Crystal record: BePb3Te3S (R3m)

BePb3Te3S was built from BeHg3Te4 (P-43m; itself a constructed crystal) by replacing 25% of the Te by S in an ordered pattern, then replacing Hg by Pb.

r2SCAN: meta-GGA DFT (our DFT code), gave the structure
HSE06: hybrid DFT (our DFT code), at the r2SCAN geometry
PBEsol: plane-wave DFT (our DFT code), relaxed for itself

Computing times, on virtual CPUs of a shared AMD EPYC server
Method | k-points | One run
r2SCAN (our DFT code) | 6×6×6 | 2.5 min on 1 CPU
r2SCAN (VASP) | 6×6×6 | not given
PBEsol (our DFT code) | 6×6×6 | 91 s on 1 CPU
TPSS (VASP) | 6×6×6 | not given
TASK (VASP) | 6×6×6 | not given
HISS+SOC (our DFT code) | 6×6×6 | 6.5 min on 16 CPUs
HSE06 (our DFT code) | 6×6×6 | 2.1 min on 8 CPUs
One run is the wall time to compute the 8-atom cell from scratch, at fixed geometry with those k-points, plus any analysis of its bands, orbitals and charges, which differs between methods.

The cell's proportions changed by 23% as it relaxed. Spin-orbit coupling is left out of the properties listed below, though the crystal holds Pb and Te. The formation energy's elemental references include the S8 molecule.

The crystal is trigonal (R3m). Its primitive cell in POSCAR format:
BePb3Te3S
1.0
6.5285 0.4355 0.4355
0.4355 6.5285 0.4355
0.4355 0.4355 6.5285
Be S Te Pb
1 1 3 3
Direct
0.0182 0.0182 0.0182
0.1757 0.1757 0.1757
0.2292 0.7781 0.7781
0.7781 0.7781 0.2292
0.7781 0.2292 0.7781
0.0659 0.4774 0.4774
0.4774 0.0659 0.4774
0.4774 0.4774 0.0659

At 0 K, PBEsol finds a vibration that is very soft or unstable.

Band gap (eV): r2SCAN gives 0.84, HSE06 gives 1.06, PBEsol gives 0.45
Formation energy (eV/atom): r2SCAN gives −0.390, PBEsol gives −0.242
Volume per atom (Å³): r2SCAN gives 34.34, PBEsol gives 33.03
Harmonic-mean electron mass (m_e): r2SCAN gives 1.112, HSE06 gives 0.973, PBEsol gives 1.431
Harmonic-mean hole mass (m_e): r2SCAN gives 0.38, HSE06 gives 0.36, PBEsol gives 0.34

In r2SCAN the gap is indirect; the valence edge is mainly Te p and S p. TASK in the program VASP disagrees on the band gap, giving 1.43 eV.